Crystal record: RhCu11 (C2/m)

The starting structure is a guess, made by putting other elements into another crystal's structure, and relaxing or resizing it with learned potentials.

How was it computed?
We optimised the atoms and lattice with plane-wave r2SCAN, keeping the symmetry. For comparison we relaxed it with the hybrid HSE06 and PBEsol.

Computing times, on virtual CPUs of a shared AMD EPYC server
Method | k-points | One run
r2SCAN | 6×6×7 | 2.3 min on 1 CPU
PBEsol | 6×6×7 | 95 s on 1 CPU
r2SCAN+rVV10 | 6×6×7 | 77 s on 1 CPU
HSE06 | 6×6×7 | 96 s on 8 CPUs
One run is the wall time to compute the 12-atom cell from scratch, at fixed geometry with those k-points, plus any analysis of its bands, orbitals and charges, which differs between methods.

HSE06 tends to make a metal's bands too wide and its moments too large, so a GGA is often nearer to measurement. The density of states is a broadened average over interpolated bands, and can be 20% or more from the value at the Fermi level itself.

What does the calculation predict?
Property | Method and value
Formation energy (eV/atom) | r2SCAN gives 0.004, HSE06 gives −0.001, PBEsol gives 0.011
Volume per atom (Å³) | r2SCAN gives 11.68, HSE06 gives 12.14, PBEsol gives 11.55
Bulk modulus (GPa) | r2SCAN gives 171, PBEsol gives 177
Density of states within 0.4 eV of E_F (states/eV per atom) | r2SCAN gives 0.37, HSE06 gives 0.28, PBEsol gives 0.40
Shear modulus (GPa) | r2SCAN gives 57, PBEsol gives 58

It has no band gap in r2SCAN. It has none in HSE06 either. The tight-binding model GFN1-xTB disagrees on the shear modulus, giving 22 GPa.

What is known of its stability?
At 0 K, PBEsol finds no imaginary vibration at the zone centre.

Where are the atoms?
The crystal is monoclinic (C2/m). Its primitive cell in POSCAR format:
RhCu11
1.0
4.2344 -3.8472 -0.0322
4.2344 3.8472 -0.0322
-0.8045 0 4.3077
Cu Rh
11 1
Direct
0.5 0.5 0.5
0.6638 0.3362 0
0.3362 0.6638 0
0.8295 0.1705 0.5
0.1705 0.8295 0.5
0.2515 0.2515 0.7453
0.7485 0.7485 0.2547
0.9153 0.5793 0.7499
0.0847 0.4207 0.2501
0.4207 0.0847 0.2501
0.5793 0.9153 0.7499
0 0 0